Relaxed structures from a DFT study of these cases:
- an O vacancy with added N near the interface of amorphous Al2O3 on bixbyite In2O3(001)
- an O vacancy near the interface of amorphous Al2O3 on bixbyite In2O3(001)

They can include metastable forms and reference structures, such as a clean host or a free molecule. Learned potentials proposed many of the starting structures, and made any amorphous part.

A periodic cell (Al44In48NO137, charge +3, net moment 2 μB), relaxed in HSE06:
230
Lattice="10.1571 0 0 0 10.1571 0 0 0 26.5713" pbc="T T T"
O 9.58 3.243 0.001
O 6.46 4.021 0.154
O 1.949 4.507 0.279
O 3.869 9.504 0.342
In 2.684 7.8 0.958
In 7.865 2.702 1.119
In 0.081 4.962 1.096
In 0.211 9.86 1.077
In 5.29 0.579 1.24
In 2.71 2.794 1.243
In 7.611 7.774 1.154
In 5.358 5.441 1.276
O 9.306 1.253 2.107
O 1.196 6.443 2.137
O 6.309 9.105 2.137
O 4.196 4.049 2.243
O 4.004 6.801 2.331
O 1.71 9.179 2.413
O 3.663 1.345 2.549
O 8.738 4.135 2.49
O 6.795 6.354 2.535
O 9.073 8.679 2.476
O 6.497 1.739 2.625
O 1.373 3.633 2.692
In 7.817 0.132 3.318
In 2.652 5.247 3.3
In 0.473 7.762 3.633
In 9.976 2.672 3.674
In 5.516 7.765 3.657
In 4.913 2.679 3.752
In 2.663 0.154 3.978
In 7.785 5.22 4.053
O 1.342 1.689 4.837
O 6.435 3.67 4.843
O 9.106 6.802 4.804
O 4.006 8.726 4.759
O 8.739 1.263 4.88
O 3.651 4.132 4.916
O 1.724 6.346 4.871
O 6.789 9.192 4.859
O 6.317 6.432 5.24
O 1.25 9.1 5.205
O 4.103 1.331 5.281
O 9.192 4.021 5.264
In 0.147 0.48 6.199
In 2.682 2.691 6.199
In 7.772 2.681 6.213
In 5.215 4.886 6.217
In 0.157 5.571 6.181
In 2.667 7.766 6.176
In 7.75 7.771 6.181
In 5.231 9.961 6.182
O 6.335 1.343 7.22
O 1.251 4.029 7.2
O 4.089 6.421 7.179
O 9.175 9.113 7.182
O 3.647 9.184 7.541
O 1.708 1.272 7.585
O 6.784 4.094 7.58
O 8.729 6.343 7.553
O 1.335 6.797 7.626
O 6.416 8.744 7.623
O 9.097 1.713 7.658
O 4.016 3.643 7.687
In 7.748 0.151 8.383
In 2.664 5.22 8.367
In 0.486 2.685 8.726
In 4.861 7.774 8.683
In 9.941 7.757 8.696
In 5.568 2.676 8.754
In 2.689 0.145 9.062
In 7.774 5.213 9.059
O 6.398 6.796 9.81
O 1.312 8.736 9.847
O 4.039 1.691 9.945
O 9.111 3.63 9.919
O 3.609 6.354 9.914
O 8.708 9.19 9.936
O 6.794 1.235 10.02
O 1.699 4.119 9.971
O 1.26 1.336 10.345
O 6.38 4.016 10.337
O 9.175 6.412 10.331
O 4.094 9.112 10.327
In 5.2 5.574 11.15
In 2.645 7.768 11.203
In 7.722 7.771 11.206
In 0.118 9.959 11.221
In 5.204 0.47 11.314
In 2.673 2.669 11.254
In 7.774 2.676 11.291
In 0.128 4.858 11.26
O 4.11 4.035 12.124
O 6.308 9.095 12.335
O 9.22 1.349 12.352
O 1.183 6.388 12.355
O 6.756 6.337 12.532
O 3.971 6.817 12.611
O 9.072 8.753 12.646
O 1.656 9.123 12.595
O 1.379 3.615 12.722
O 8.788 4.068 12.75
O 6.434 1.731 12.791
O 3.654 1.28 12.852
In 7.775 0.114 13.401
In 2.693 5.265 13.362
In 4.889 2.846 13.711
In 10.127 2.631 13.845
In 5.49 7.618 13.762
In 0.37 7.715 13.776
In 7.786 5.313 14.055
In 2.597 10.103 14.135
O 3.708 4.183 14.795
O 8.799 6.989 14.816
O 4.213 8.973 14.897
O 8.818 1.108 15.147
O 6.587 3.44 15.072
O 6.87 9.136 15.095
O 1.316 1.412 15.155
O 6.1 6.085 15.186
O 2.159 6.327 15.231
O 1.111 8.93 15.357
O 9.173 3.783 15.539
O 4.618 1.334 15.693
Al 7.924 2.513 15.83
Al 5.399 9.709 15.912
Al 7.996 8.039 16.018
Al 0.069 0.108 16.115
Al 6.026 4.704 16.276
Al 3.009 4.956 16.271
O 1.473 3.957 16.374
N 3.729 1.613 16.526
Al 1.639 7.215 16.712
Al 1.776 2.249 16.793
Al 10.05 4.718 16.835
O 9.158 9.034 16.914
O 4.578 4.174 17.11
O 0.032 6.465 17.136
O 7.331 2.09 17.416
O 7.48 4.817 17.375
O 7.044 7.545 17.396
O 0.642 1.076 17.539
O 5.651 9.861 17.58
O 2.788 6.105 17.654
O 1.436 8.474 17.992
O 2.388 2.866 18.438
O 9.714 3.9 18.413
Al 9.848 8.114 18.397
Al 7.548 6.223 18.478
Al 4.135 3.267 18.566
Al 7.964 3.312 18.632
Al 6.525 0.904 18.665
Al 5.897 8.312 18.701
O 4.149 8.019 18.94
Al 0.764 0.714 19.312
O 4.985 1.849 19.294
Al 2.605 8.723 19.33
Al 1.068 3.62 19.445
Al 3.29 6.217 19.429
O 6.244 6.705 19.51
O 8.9 6.928 19.457
O 9.747 9.535 19.608
O 6.872 9.555 19.629
O 2.471 0.284 19.706
O 6.865 4.118 19.719
O 4.244 4.608 19.669
O 7.718 1.791 19.804
O 0.317 2.186 20.205
O 1.855 4.945 20.247
O 2.084 7.364 20.293
Al 5.909 5.43 20.698
Al 8.298 9.733 20.714
Al 3.958 1.044 20.769
Al 6.476 2.705 20.914
O 4.271 6.324 21.217
Al 8.583 6.756 21.295
Al 3.689 4.258 21.435
O 3.098 2.503 21.477
Al 9.289 2.31 21.612
O 5.582 1.293 21.672
Al 1.671 6.207 21.678
O 5.433 4 21.805
O 7.303 5.708 21.802
O 7.916 8.348 21.808
O 3.75 9.55 21.756
O 9.132 0.567 21.983
O 10.067 6.127 22.023
O 7.772 3.005 22.075
Al 3.992 7.771 22.227
O 0.166 3.434 22.498
O 2.495 4.702 22.671
Al 1.837 2.889 22.83
O 1.47 1.005 22.905
O 2.401 7.403 22.866
Al 6.966 4.26 23.14
Al 2.925 0.047 23.188
Al 10.152 0.11 23.407
Al 5.742 1.225 23.447
Al 9.986 4.981 23.445
Al 6.948 8.31 23.373
O 5.234 7.763 23.49
O 0.112 8.613 23.953
O 6.912 10.055 23.954
O 4.111 0.98 24.077
O 6.179 2.761 24.151
O 8.455 4.699 24.193
O 6.143 5.417 24.2
O 7.966 7.411 24.454
O 1.644 3.189 24.594
O 0.888 5.909 24.568
Al 1.77 7.747 24.563
O 2.509 9.399 24.64
O 9.483 1.104 24.756
Al 4.842 6.366 24.925
Al 2.337 4.904 25.189
O 4.113 4.606 25.298
Al 7.508 5.84 25.285
Al 7.926 0.383 25.374
Al 9.463 7.819 25.413
O 3.15 6.839 25.463
Al 0.469 2.286 25.587
Al 5.275 3.287 25.579
Al 3.234 0.51 25.747
O 6.037 6.744 26.311
O 0.899 8.115 26.319
O 8.626 9.192 26.318
O 4.218 2.024 26.423
O 1.589 1.198 26.526
O 6.936 1.194 26.512
O 8.807 6.379 26.557

A periodic cell (Al44In48NO137, charge +2, net moment 1 μB), relaxed in HSE06:
230
Lattice="10.1571 0 0 0 10.1571 0 0 0 26.5713" pbc="T T T"
O 9.579 3.232 -0.002
O 6.452 4.007 0.16
O 1.943 4.501 0.267
O 3.868 9.499 0.346
In 2.682 7.791 0.948
In 7.865 2.696 1.117
In 0.079 4.958 1.085
In 7.607 7.766 1.145
In 0.211 9.85 1.071
In 5.288 0.578 1.241
In 2.71 2.792 1.236
In 5.354 5.439 1.267
O 9.308 1.247 2.107
O 1.193 6.437 2.137
O 6.31 9.102 2.136
O 4.193 4.049 2.241
O 4.004 6.8 2.33
O 1.711 9.175 2.413
O 8.738 4.134 2.487
O 6.793 6.349 2.53
O 9.072 8.672 2.474
O 3.663 1.347 2.551
O 6.496 1.736 2.629
O 1.374 3.63 2.688
In 7.821 0.13 3.318
In 2.65 5.247 3.301
In 0.477 7.763 3.634
In 9.977 2.673 3.674
In 5.518 7.766 3.657
In 4.914 2.683 3.754
In 2.664 0.157 3.98
In 7.79 5.225 4.053
O 1.347 1.697 4.838
O 6.439 3.676 4.842
O 9.109 6.808 4.806
O 4.01 8.732 4.759
O 8.743 1.269 4.88
O 3.655 4.138 4.915
O 1.728 6.354 4.872
O 6.792 9.196 4.86
O 6.322 6.439 5.239
O 1.253 9.108 5.206
O 4.107 1.337 5.283
O 9.199 4.029 5.262
In 0.154 0.492 6.207
In 2.687 2.701 6.208
In 7.779 2.691 6.218
In 5.22 4.895 6.222
In 0.16 5.581 6.192
In 2.673 7.775 6.184
In 7.756 7.78 6.19
In 5.237 9.969 6.19
O 6.344 1.354 7.219
O 1.259 4.042 7.204
O 4.096 6.435 7.182
O 9.181 9.125 7.185
O 3.652 9.196 7.542
O 1.713 1.283 7.586
O 6.795 4.11 7.579
O 8.736 6.358 7.556
O 1.34 6.812 7.631
O 6.422 8.757 7.626
O 9.107 1.727 7.659
O 4.026 3.66 7.682
In 7.756 0.167 8.397
In 2.675 5.236 8.381
In 0.493 2.699 8.742
In 4.868 7.787 8.7
In 9.952 7.776 8.713
In 5.58 2.693 8.761
In 2.7 0.163 9.072
In 7.78 5.232 9.071
O 6.409 6.813 9.817
O 4.047 1.711 9.926
O 9.116 3.65 9.924
O 3.62 6.374 9.923
O 1.326 8.757 9.861
O 8.726 9.211 9.938
O 6.803 1.262 10.021
O 1.71 4.134 9.971
O 1.274 1.357 10.347
O 6.387 4.038 10.334
O 9.186 6.432 10.331
O 4.109 9.135 10.326
In 5.213 5.588 11.18
In 2.663 7.801 11.229
In 7.736 7.797 11.221
In 0.139 9.985 11.249
In 5.211 0.502 11.327
In 2.697 2.689 11.268
In 7.772 2.704 11.316
In 0.139 4.877 11.271
O 4.131 4.039 12.148
O 9.223 1.381 12.35
O 1.197 6.421 12.345
O 6.326 9.12 12.325
O 6.775 6.367 12.533
O 3.995 6.839 12.612
O 9.097 8.789 12.649
O 1.688 9.163 12.63
O 1.38 3.64 12.716
O 3.66 1.293 12.798
O 6.431 1.756 12.805
O 8.796 4.101 12.75
In 7.779 0.147 13.416
In 2.703 5.289 13.358
In 4.855 2.811 13.804
In 0.405 7.75 13.795
In 5.508 7.66 13.781
In 10.138 2.652 13.862
In 7.815 5.355 14.067
In 2.656 0.003 14.182
O 3.7 4.23 14.795
O 8.793 7.067 14.8
O 4.234 8.966 14.894
O 8.826 1.156 15.143
O 1.308 1.414 15.128
O 6.579 3.471 15.089
O 6.849 9.229 15.104
O 6.143 6.134 15.177
O 2.125 6.357 15.211
O 1.139 8.934 15.399
O 9.17 3.829 15.531
O 4.426 1.321 15.647
Al 7.922 2.551 15.836
Al 5.339 9.867 15.9
Al 7.976 8.116 16.004
Al 0.093 0.144 16.113
Al 6.041 4.765 16.275
Al 3.001 4.994 16.275
O 1.478 3.973 16.378
N 3.773 1.874 16.724
Al 1.614 7.267 16.689
Al 1.868 2.252 16.777
Al 10.067 4.737 16.841
O 9.158 9.082 16.906
O 4.585 4.339 17.109
O 0.01 6.494 17.126
O 7.346 2.103 17.424
O 7.497 4.835 17.373
O 7.063 7.573 17.385
O 0.673 1.099 17.524
O 2.738 6.147 17.645
O 5.658 9.882 17.575
O 1.423 8.496 18.006
Al 4.16 3.16 18.413
O 9.717 3.922 18.422
Al 9.838 8.146 18.388
O 2.372 2.88 18.472
Al 7.572 6.25 18.451
Al 7.983 3.315 18.635
Al 6.538 0.897 18.661
Al 5.896 8.317 18.671
O 4.157 8.02 18.927
Al 0.792 0.727 19.287
Al 2.613 8.71 19.324
O 5.056 1.862 19.373
Al 1.071 3.615 19.439
Al 3.292 6.174 19.401
O 6.248 6.688 19.477
O 8.905 6.951 19.455
O 4.234 4.534 19.612
O 6.876 9.542 19.62
O 9.753 9.558 19.603
O 2.492 0.275 19.706
O 6.874 4.089 19.716
O 7.755 1.762 19.817
O 0.32 2.182 20.203
O 1.86 4.934 20.256
O 2.103 7.352 20.294
Al 5.899 5.392 20.645
Al 8.298 9.748 20.699
Al 3.97 1.029 20.767
Al 6.437 2.669 20.883
O 4.269 6.29 21.174
Al 8.569 6.753 21.279
Al 3.668 4.218 21.374
O 3.093 2.464 21.494
Al 9.26 2.301 21.58
O 5.585 1.253 21.699
Al 1.671 6.189 21.663
O 5.416 3.979 21.786
O 7.284 5.704 21.78
O 7.917 8.351 21.801
O 3.748 9.526 21.758
O 9.124 0.563 21.991
O 10.059 6.117 22.009
O 7.744 2.99 22.058
Al 3.988 7.74 22.188
O 0.148 3.409 22.495
O 2.496 4.675 22.657
Al 1.828 2.871 22.816
O 1.47 0.985 22.92
O 2.407 7.373 22.863
Al 6.944 4.252 23.103
Al 2.93 0.028 23.186
Al 10.147 0.101 23.399
Al 9.976 4.965 23.421
Al 6.941 8.299 23.354
Al 5.742 1.21 23.458
O 5.228 7.737 23.466
O 0.112 8.601 23.95
O 6.905 10.034 23.968
O 4.111 0.956 24.092
O 6.176 2.748 24.157
O 8.444 4.692 24.172
O 6.134 5.397 24.195
O 7.96 7.404 24.445
O 1.639 3.172 24.588
O 0.881 5.892 24.557
Al 1.771 7.731 24.55
O 2.509 9.38 24.641
O 9.48 1.084 24.765
Al 4.834 6.359 24.907
Al 2.327 4.88 25.168
O 4.105 4.599 25.297
Al 7.505 5.829 25.262
Al 7.923 0.366 25.375
Al 9.46 7.806 25.402
O 3.147 6.833 25.462
Al 0.465 2.272 25.579
Al 5.27 3.284 25.572
Al 3.234 0.497 25.741
O 6.032 6.736 26.301
O 0.893 8.101 26.32
O 8.623 9.174 26.317
O 4.217 2.018 26.425
O 1.587 1.188 26.526
O 6.942 1.177 26.522
O 8.802 6.365 26.547

A periodic cell (Al44In48NO137, charge +2, net moment 1 μB), relaxed in HSE06:
230
Lattice="10.1571 0 0 0 10.1571 0 0 0 26.5713" pbc="T T T"
O 9.58 3.236 0.003
O 6.45 4.008 0.167
O 1.946 4.498 0.27
O 3.87 9.503 0.346
In 2.685 7.797 0.957
In 7.865 2.697 1.124
In 0.084 4.957 1.097
In 0.213 9.857 1.079
In 5.291 0.579 1.245
In 2.712 2.793 1.244
In 7.612 7.771 1.153
In 5.361 5.441 1.281
O 9.308 1.251 2.111
O 1.198 6.441 2.14
O 6.312 9.104 2.14
O 4.193 4.05 2.246
O 4.007 6.802 2.334
O 1.713 9.178 2.416
O 8.737 4.135 2.493
O 6.798 6.354 2.538
O 9.075 8.677 2.478
O 3.663 1.346 2.553
O 6.496 1.737 2.631
O 1.371 3.634 2.691
In 7.82 0.131 3.327
In 2.652 5.248 3.31
In 0.476 7.762 3.641
In 9.976 2.675 3.683
In 5.519 7.768 3.666
In 4.912 2.681 3.761
In 2.663 0.157 3.988
In 7.788 5.224 4.062
O 1.344 1.695 4.842
O 6.437 3.675 4.845
O 9.107 6.808 4.81
O 4.007 8.729 4.764
O 8.741 1.269 4.884
O 3.652 4.135 4.918
O 1.725 6.353 4.877
O 6.79 9.194 4.864
O 6.319 6.436 5.244
O 1.25 9.107 5.209
O 4.102 1.334 5.286
O 9.196 4.028 5.268
In 0.149 0.488 6.215
In 2.682 2.698 6.215
In 7.774 2.688 6.227
In 5.215 4.893 6.23
In 0.156 5.58 6.201
In 2.668 7.773 6.193
In 7.752 7.777 6.199
In 5.231 9.965 6.198
O 6.339 1.349 7.218
O 1.254 4.038 7.208
O 4.09 6.43 7.187
O 9.177 9.12 7.19
O 3.644 9.193 7.548
O 1.708 1.278 7.591
O 6.787 4.104 7.58
O 8.73 6.353 7.561
O 1.333 6.81 7.637
O 6.413 8.75 7.631
O 9.102 1.721 7.663
O 4.02 3.654 7.685
In 7.749 0.16 8.405
In 2.668 5.23 8.391
In 4.859 7.783 8.711
In 9.944 7.772 8.725
In 0.489 2.692 8.75
In 5.567 2.682 8.766
In 2.688 0.156 9.083
In 7.77 5.226 9.075
O 6.4 6.805 9.824
O 4.032 1.703 9.935
O 9.108 3.644 9.921
O 3.61 6.373 9.927
O 1.318 8.749 9.877
O 8.72 9.201 9.946
O 6.783 1.25 10.013
O 1.705 4.12 9.974
O 6.376 4.031 10.33
O 9.175 6.424 10.334
O 4.096 9.129 10.332
O 1.261 1.346 10.356
In 5.201 5.578 11.183
In 2.658 7.801 11.25
In 7.723 7.787 11.23
In 5.189 0.494 11.345
In 2.685 2.668 11.29
In 7.758 2.689 11.302
In 0.134 4.873 11.269
In 0.134 9.971 11.269
O 4.123 4.027 12.147
O 9.193 1.363 12.337
O 1.19 6.415 12.343
O 6.313 9.106 12.32
O 6.763 6.349 12.548
O 3.988 6.821 12.613
O 1.366 3.643 12.714
O 8.777 4.093 12.742
O 9.084 8.77 12.659
O 1.682 9.158 12.662
O 3.648 1.286 12.833
O 6.422 1.749 12.784
In 7.752 0.128 13.416
In 2.697 5.275 13.354
In 10.084 2.656 13.825
In 4.866 2.802 13.794
In 5.5 7.632 13.796
In 0.388 7.728 13.797
In 7.786 5.323 14.083
In 2.62 10.131 14.265
O 3.726 4.238 14.795
O 8.795 7.014 14.817
O 4.254 8.918 14.904
O 1.079 1.416 15.093
O 6.592 3.478 15.064
O 6.856 9.154 15.094
O 8.697 1.103 15.154
O 6.115 6.104 15.214
O 2.104 6.321 15.211
O 1.096 8.894 15.424
O 9.152 3.808 15.542
O 4.744 1.424 15.755
Al 7.896 2.532 15.835
N 3.408 1.243 15.94
Al 5.368 9.821 15.888
Al 7.973 8.068 16.009
Al 0.024 0.14 16.095
Al 6.012 4.712 16.279
Al 2.992 4.959 16.265
O 1.485 3.934 16.37
Al 1.86 2.195 16.701
Al 1.615 7.259 16.675
Al 10.076 4.713 16.823
O 9.137 9.054 16.921
O 4.568 4.162 17.102
O 0.027 6.465 17.137
O 7.34 2.101 17.437
O 7.46 4.81 17.397
O 7.06 7.545 17.402
O 0.685 1.063 17.514
O 2.782 6.125 17.628
O 5.668 9.845 17.577
O 1.429 8.466 18.017
O 2.439 2.824 18.401
O 9.726 3.901 18.407
Al 9.839 8.119 18.383
Al 7.562 6.23 18.468
Al 6.535 0.893 18.648
Al 4.162 3.258 18.554
Al 7.975 3.323 18.628
Al 5.903 8.312 18.677
O 4.159 7.997 18.948
Al 0.79 0.699 19.272
O 5.008 1.846 19.301
Al 2.614 8.707 19.325
Al 1.104 3.588 19.391
Al 3.3 6.209 19.399
O 6.258 6.697 19.511
O 8.908 6.929 19.461
O 9.752 9.538 19.602
O 6.872 9.551 19.632
O 2.491 0.266 19.712
O 6.875 4.096 19.738
O 4.263 4.605 19.658
O 7.749 1.774 19.825
O 0.347 2.169 20.18
O 1.872 4.917 20.222
O 2.107 7.346 20.298
Al 5.918 5.418 20.689
Al 8.304 9.74 20.699
Al 3.963 1.033 20.756
Al 6.477 2.687 20.91
O 4.281 6.301 21.227
Al 8.585 6.753 21.284
Al 3.692 4.255 21.42
O 3.106 2.493 21.474
Al 9.279 2.301 21.559
O 5.582 1.28 21.677
Al 1.677 6.188 21.659
O 5.435 3.989 21.808
O 7.308 5.704 21.807
O 7.925 8.349 21.805
O 3.761 9.536 21.765
O 9.138 0.565 21.978
O 10.072 6.118 22.012
O 7.77 2.989 22.082
Al 3.994 7.755 22.218
O 0.158 3.417 22.474
O 2.487 4.691 22.657
Al 1.829 2.878 22.806
O 1.479 0.996 22.911
O 2.404 7.386 22.865
Al 6.97 4.252 23.13
Al 2.934 0.038 23.188
Al 10.152 0.111 23.397
Al 5.745 1.219 23.446
Al 9.993 4.965 23.426
Al 6.952 8.304 23.361
O 5.238 7.748 23.489
O 0.117 8.614 23.953
O 6.912 10.047 23.957
O 4.116 0.972 24.085
O 6.184 2.751 24.159
O 8.463 4.695 24.188
O 6.149 5.402 24.208
O 7.969 7.411 24.452
O 1.631 3.188 24.578
O 0.887 5.902 24.562
Al 1.775 7.738 24.555
O 2.518 9.388 24.641
O 9.483 1.096 24.758
Al 4.845 6.361 24.918
Al 2.331 4.893 25.177
O 4.107 4.599 25.283
Al 7.519 5.838 25.275
Al 7.928 0.377 25.373
Al 9.468 7.817 25.409
O 3.153 6.835 25.466
Al 0.467 2.282 25.58
Al 5.273 3.286 25.576
Al 3.237 0.504 25.745
O 6.039 6.737 26.311
O 0.901 8.111 26.32
O 8.629 9.186 26.319
O 4.218 2.022 26.426
O 1.59 1.197 26.522
O 6.942 1.182 26.52
O 8.81 6.375 26.555

A periodic cell (Al44In48NO137, charge +1, net moment 2 μB), relaxed in HSE06:
230
Lattice="10.1571 0 0 0 10.1571 0 0 0 26.5713" pbc="T T T"
O 6.448 4.009 0.17
O 1.948 4.504 0.274
O 3.87 9.499 0.358
In 2.68 7.791 0.961
In 7.868 2.7 1.125
In 0.083 4.962 1.091
In 0.212 9.85 1.082
In 2.711 2.796 1.25
In 7.613 7.769 1.155
In 5.291 0.58 1.251
In 5.355 5.443 1.274
O 9.31 1.25 2.105
O 1.196 6.438 2.144
O 6.313 9.101 2.139
O 4.195 4.051 2.246
O 4.007 6.801 2.334
O 1.715 9.176 2.42
O 8.743 4.138 2.486
O 6.799 6.35 2.531
O 9.077 8.673 2.48
O 3.665 1.346 2.556
O 6.499 1.735 2.632
O 1.374 3.635 2.693
In 7.824 0.13 3.328
In 2.655 5.247 3.317
In 0.482 7.761 3.65
In 9.982 2.672 3.685
In 5.525 7.765 3.67
In 4.917 2.681 3.765
In 2.671 0.153 3.994
In 7.795 5.223 4.062
O 1.353 1.694 4.84
O 6.447 3.675 4.831
O 9.114 6.803 4.806
O 4.012 8.724 4.764
O 8.752 1.267 4.873
O 3.66 4.133 4.916
O 1.732 6.354 4.88
O 6.797 9.187 4.859
O 6.326 6.434 5.237
O 1.261 9.104 5.211
O 4.107 1.329 5.282
O 9.208 4.028 5.261
In 0.161 0.487 6.219
In 2.693 2.694 6.221
In 7.784 2.687 6.225
In 5.226 4.89 6.234
In 0.165 5.577 6.212
In 2.679 7.769 6.208
In 7.762 7.772 6.203
In 5.237 9.959 6.205
O 6.352 1.347 7.188
O 1.272 4.037 7.205
O 4.102 6.427 7.19
O 9.191 9.111 7.182
O 1.727 1.27 7.589
O 9.124 1.714 7.643
O 6.801 4.108 7.557
O 8.741 6.354 7.553
O 1.344 6.805 7.642
O 6.421 8.742 7.625
O 3.655 9.189 7.551
O 4.032 3.649 7.677
In 7.767 0.151 8.396
In 2.684 5.225 8.412
In 4.874 7.776 8.732
In 9.96 7.772 8.744
In 0.51 2.687 8.752
In 5.579 2.678 8.76
In 2.696 0.149 9.1
In 7.781 5.229 9.072
O 6.42 6.804 9.834
O 6.803 1.253 9.949
O 4.036 1.703 9.937
O 9.127 3.65 9.865
O 3.636 6.364 9.936
O 1.336 8.744 9.89
O 8.738 9.198 9.942
O 1.723 4.11 9.982
O 6.382 4.036 10.29
O 9.2 6.42 10.324
O 4.107 9.125 10.33
O 1.269 1.342 10.354
In 5.235 5.558 11.217
In 5.217 0.501 11.32
In 2.689 2.657 11.328
In 7.796 2.694 11.262
In 0.146 4.862 11.281
In 2.679 7.789 11.272
In 7.75 7.771 11.253
In 0.141 9.98 11.295
O 4.146 4.003 12.167
O 1.224 6.408 12.35
O 6.322 9.105 12.282
O 9.208 1.363 12.369
O 6.445 1.785 12.635
O 8.767 4.101 12.634
O 6.805 6.325 12.572
O 4.012 6.797 12.623
O 1.365 3.625 12.74
O 9.098 8.772 12.655
O 1.702 9.159 12.669
O 3.647 1.278 12.85
In 7.72 0.132 13.407
In 2.718 5.239 13.372
In 4.925 2.737 13.824
In 5.534 7.613 13.805
In 0.417 7.738 13.798
In 10.01 2.723 13.9
In 7.875 5.285 14.131
In 2.645 10.15 14.271
O 3.768 4.209 14.817
O 8.869 7.018 14.81
O 4.25 8.934 14.871
O 6.888 9.004 15.02
O 1.098 1.421 15.124
O 6.678 3.588 15.065
O 8.684 1.118 15.175
O 5.809 1.261 15.208
O 6.13 6.15 15.243
O 2.139 6.314 15.239
O 9.295 4.129 15.338
O 1.13 8.915 15.439
Al 7.272 2.048 15.766
Al 5.429 9.834 15.794
Al 8.013 8.035 15.978
Al 0.008 0.163 16.1
N 3.28 1.208 16.177
Al 6.02 4.75 16.266
Al 3.026 4.955 16.279
O 1.53 3.944 16.414
Al 10.124 4.792 16.735
Al 1.648 7.291 16.686
Al 1.772 2.219 16.801
O 9.138 9.064 16.905
O 4.604 4.118 17.121
O 0.053 6.523 17.167
O 7.459 4.863 17.398
O 7.081 7.581 17.383
O 7.282 2.063 17.529
O 5.62 9.836 17.518
O 0.594 1.09 17.556
O 2.815 6.13 17.645
O 1.433 8.497 18.035
O 9.729 3.939 18.329
Al 7.968 3.441 18.442
Al 7.591 6.295 18.436
Al 9.835 8.155 18.379
O 2.4 2.835 18.47
Al 4.14 3.229 18.571
Al 5.848 8.275 18.611
Al 6.463 0.817 18.691
O 4.125 8.003 18.973
Al 0.725 0.72 19.306
O 4.949 1.792 19.327
Al 1.056 3.63 19.393
Al 3.317 6.227 19.416
O 6.2 6.598 19.409
Al 2.586 8.728 19.357
O 8.899 6.958 19.464
O 6.767 9.431 19.613
O 9.698 9.557 19.605
O 6.894 3.927 19.719
O 4.258 4.58 19.672
O 2.428 0.282 19.759
O 7.677 1.474 19.998
O 0.278 2.217 20.184
O 1.85 4.929 20.25
O 2.101 7.354 20.322
Al 5.927 5.34 20.621
Al 8.199 9.864 20.663
Al 3.92 1.032 20.776
Al 6.495 2.592 20.927
O 4.281 6.284 21.221
Al 8.565 6.807 21.278
Al 3.695 4.259 21.439
O 3.091 2.501 21.505
Al 9.28 2.294 21.607
O 5.528 1.259 21.723
O 7.308 5.693 21.735
Al 1.66 6.192 21.664
O 5.448 3.966 21.798
O 7.882 8.396 21.797
O 3.729 9.526 21.773
O 9.161 0.559 22.013
O 10.051 6.144 22.02
O 7.764 2.971 22.105
Al 3.985 7.744 22.204
O 0.155 3.422 22.516
O 2.491 4.694 22.685
Al 1.831 2.882 22.828
O 1.484 0.997 22.939
O 2.403 7.374 22.879
Al 6.943 4.259 23.102
Al 2.929 0.024 23.208
Al 0.001 0.1 23.407
Al 9.967 4.985 23.422
Al 6.935 8.329 23.35
Al 5.724 1.22 23.477
O 5.22 7.764 23.489
O 0.117 8.6 23.964
O 6.899 10.058 23.979
O 4.104 0.953 24.12
O 6.162 2.759 24.169
O 8.435 4.711 24.172
O 6.13 5.421 24.176
O 7.953 7.426 24.441
O 1.657 3.171 24.603
O 0.874 5.892 24.57
Al 1.765 7.73 24.561
O 2.502 9.38 24.663
O 9.491 1.083 24.78
Al 4.833 6.372 24.908
Al 2.329 4.884 25.172
O 4.11 4.606 25.301
Al 7.497 5.853 25.254
Al 7.927 0.377 25.381
Al 9.455 7.815 25.409
O 3.143 6.835 25.473
Al 0.472 2.275 25.587
Al 5.265 3.286 25.589
Al 3.229 0.498 25.76
O 6.032 6.737 26.3
O 0.888 8.102 26.334
O 8.619 9.181 26.324
O 4.215 2.022 26.44
O 1.59 1.192 26.541
O 6.942 1.186 26.526
O 8.796 6.375 26.543
O 9.582 3.24 26.568
